Relaxed structures: Sc3Pt4In

Films of Sc3Pt4In with (10-10) faces were cut to different thicknesses. Each has the bulk's composition, and bare surfaces. Indices refer to the conventional cell of the ordered crystal (R-3m). On the cubic axes of the simpler crystal in which Sc and In aren't told apart, (10-10) is of the type {211}. The in-plane lattice was held at the bulk's, and all atoms relaxed.

The (10-10) surface of Sc3Pt4In (R-3m), 4.0 Å film, relaxed in r2SCAN:
24
Lattice="22.904 0 0 0 4.6255 0 0 0 15.6522" pbc="T T F"
In 18.993 2.313 6.357
Sc 7.694 2.313 6.531
Sc 1.882 2.313 6.569
Sc 13.271 2.313 6.569
Pt 16.242 2.313 6.743
Pt 22.108 2.313 6.711
Pt 4.959 2.313 6.768
Pt 10.463 2.313 6.807
Sc 20.957 0 7.616
Pt 6.728 0 7.737
Pt 12.459 0 7.711
In 3.817 0 7.826
Sc 15.269 0 7.826
Pt 0.906 0 7.915
Pt 18.079 0 7.941
Sc 9.581 0 8.037
Pt 20.075 2.313 8.845
Pt 2.676 2.313 8.884
Pt 8.431 2.313 8.941
Pt 14.296 2.313 8.909
Sc 5.753 2.313 9.083
Sc 17.268 2.313 9.083
Sc 22.845 2.313 9.121
In 11.546 2.313 9.295

The (10-10) surface of Sc3Pt4In (R-3m), 4.0 Å film, relaxed in PBEsol:
24
Lattice="22.7296 0 0 0 4.5941 0 0 0 15.6522" pbc="T T F"
In 18.865 2.297 6.367
Sc 7.631 2.297 6.526
Sc 13.169 2.297 6.542
Sc 1.849 2.297 6.553
Pt 21.919 2.297 6.739
Pt 4.927 2.297 6.798
Pt 10.399 2.297 6.793
Pt 16.145 2.297 6.784
Sc 20.774 0 7.638
Pt 12.358 0 7.688
In 3.788 0 7.826
Pt 6.69 0 7.772
Sc 15.153 0 7.826
Pt 0.887 0 7.88
Sc 9.532 0 8.014
Pt 17.948 0 7.964
Pt 2.65 2.297 8.854
Pt 8.387 2.297 8.913
Pt 14.161 2.297 8.868
Pt 19.907 2.297 8.86
Sc 5.727 2.297 9.099
Sc 17.137 2.297 9.11
Sc 22.675 2.297 9.126
In 11.441 2.297 9.285

The (10-10) surface of Sc3Pt4In (R-3m), 5.3 Å film, relaxed in r2SCAN:
32
Lattice="22.904 0 0 0 4.6255 0 0 0 16.9784" pbc="T T F"
In 19.115 2.313 6.492
Sc 7.748 2.313 6.602
Sc 1.913 2.313 6.701
Sc 13.338 2.313 6.709
Pt 5.037 2.313 6.757
Pt 16.312 2.313 6.789
Pt 22.034 2.313 6.844
Pt 10.513 2.313 6.874
In 3.874 0 7.445
Pt 0.949 0 7.717
Sc 15.408 0 7.677
Sc 20.954 0 7.706
Pt 6.866 0 7.75
Sc 9.688 0 7.756
Pt 12.61 0 7.753
Pt 18.199 0 7.764
Pt 2.66 2.313 9.225
Sc 5.581 2.313 9.223
Pt 8.404 2.313 9.228
Pt 19.974 2.313 9.214
Pt 14.32 2.313 9.261
Sc 17.22 2.313 9.272
Sc 22.766 2.313 9.302
In 11.395 2.313 9.534
Pt 4.756 0 10.104
Pt 16.139 0 10.135
Pt 10.233 0 10.221
Pt 21.861 0 10.189
Sc 1.931 0 10.27
Sc 13.357 0 10.277
Sc 7.522 0 10.376
In 19.058 0 10.486

The (10-10) surface of Sc3Pt4In (R-3m), 5.3 Å film, relaxed in PBEsol:
32
Lattice="22.7296 0 0 0 4.5941 0 0 0 16.9784" pbc="T T F"
In 18.979 2.297 6.51
Sc 7.679 2.297 6.605
Sc 1.892 2.297 6.696
Sc 13.225 2.297 6.712
Pt 5.003 2.297 6.786
Pt 16.199 2.297 6.828
Pt 10.439 2.297 6.889
Pt 21.872 2.297 6.857
In 3.819 0 7.452
Pt 0.922 0 7.748
Sc 9.596 0 7.746
Sc 15.266 0 7.685
Sc 20.775 0 7.699
Pt 6.79 0 7.774
Pt 12.486 0 7.781
Pt 18.025 0 7.753
Pt 2.667 2.297 9.198
Sc 5.557 2.297 9.233
Pt 8.363 2.297 9.204
Pt 14.231 2.297 9.231
Pt 19.858 2.297 9.226
Sc 17.108 2.297 9.279
Sc 22.616 2.297 9.294
In 11.334 2.297 9.526
Pt 4.714 0 10.089
Pt 16.011 0 10.122
Pt 10.15 0 10.192
Pt 21.684 0 10.151
Sc 1.928 0 10.267
Sc 13.261 0 10.282
Sc 7.474 0 10.373
In 18.903 0 10.469

The (10-10) surface of Sc3Pt4In (R-3m), 6.6 Å film, relaxed in r2SCAN:
40
Lattice="22.904 0 0 0 4.6255 0 0 0 18.3045" pbc="T T F"
Sc 7.674 2.313 6.479
Sc 1.899 2.313 6.595
Pt 10.391 2.313 6.606
Sc 13.31 2.313 6.643
In 19.051 2.313 6.565
Pt 4.954 2.313 6.68
Pt 16.165 2.313 6.735
Pt 21.994 2.313 6.717
In 3.91 0 7.558
Sc 9.706 0 7.715
Sc 21.037 0 7.692
Pt 6.896 0 7.788
Sc 15.39 0 7.792
Pt 1.067 0 7.898
Pt 12.667 0 7.923
Pt 18.281 0 8.045
Pt 2.754 2.313 9.063
Sc 5.668 2.313 9.135
Pt 8.465 2.313 9.062
Sc 0 2.313 9.152
In 11.452 2.313 9.152
Pt 14.439 2.313 9.243
Sc 17.236 2.313 9.169
Pt 20.15 2.313 9.242
Pt 4.623 0 10.259
Pt 10.237 0 10.382
Pt 21.837 0 10.407
Sc 7.514 0 10.512
Pt 16.008 0 10.516
Sc 1.867 0 10.613
Sc 13.198 0 10.589
In 18.994 0 10.747
Pt 0.91 2.313 11.588
Pt 6.739 2.313 11.569
Pt 17.95 2.313 11.624
In 3.853 2.313 11.74
Sc 9.594 2.313 11.661
Pt 12.513 2.313 11.698
Sc 21.005 2.313 11.71
Sc 15.23 2.313 11.825

The (10-10) surface of Sc3Pt4In (R-3m), 6.6 Å film, relaxed in PBEsol:
40
Lattice="22.7296 0 0 0 4.5941 0 0 0 18.3045" pbc="T T F"
Sc 7.623 2.297 6.483
Sc 1.885 2.297 6.595
Pt 10.325 2.297 6.626
In 18.91 2.297 6.579
Pt 4.926 2.297 6.687
Sc 13.213 2.297 6.655
Pt 21.83 2.297 6.743
Pt 16.056 2.297 6.773
In 3.87 0 7.565
Sc 9.634 0 7.72
Sc 20.863 0 7.713
Pt 6.836 0 7.793
Sc 15.27 0 7.808
Pt 1.04 0 7.898
Pt 12.566 0 7.932
Pt 18.125 0 8.047
Pt 2.737 2.297 9.05
Sc 5.626 2.297 9.122
Pt 8.408 2.297 9.059
Sc 0 2.297 9.152
In 11.365 2.297 9.152
Pt 14.322 2.297 9.245
Sc 17.103 2.297 9.182
Pt 19.992 2.297 9.255
Pt 4.605 0 10.257
Pt 10.163 0 10.373
Pt 21.689 0 10.406
Sc 7.459 0 10.496
Pt 15.894 0 10.511
Sc 1.867 0 10.591
Sc 13.096 0 10.584
In 18.859 0 10.739
Pt 6.674 2.297 11.531
Pt 0.899 2.297 11.562
Sc 9.517 2.297 11.649
Pt 17.803 2.297 11.617
In 3.819 2.297 11.726
Pt 12.405 2.297 11.679
Sc 20.845 2.297 11.709
Sc 15.106 2.297 11.822
